Relaxed structures from a DFT study of the gas-phase abstraction MoO2F2 + CH3 → MoO2F + CH3F

They can include metastable forms and fragments. Learned potentials proposed many of the starting structures.

A free molecule (1 F, 1 Mo and 2 O atoms, doublet), relaxed in ωB97X-D3(BJ):
4
pbc="F F F"
Mo 0.063 0.075 0.228
F 1.447 0.721 -0.838
O -0.059 -1.569 0.496
O -1.451 0.773 0.113

The reactants' complex (1 C, 2 F, 3 H, 1 Mo and 2 O atoms, doublet), relaxed in ωB97X-D3(BJ):
9
pbc="F F F"
Mo 1.077 0.309 0.53
F 2.793 0.604 1.133
F 1.397 -0.845 -0.89
O 0.213 -0.319 1.805
O 0.432 1.791 0.14
C -1.404 -0.364 -0.644
H -1.32 -1.44 -0.47
H -2.02 0.234 0.032
H -1.168 0.03 -1.635
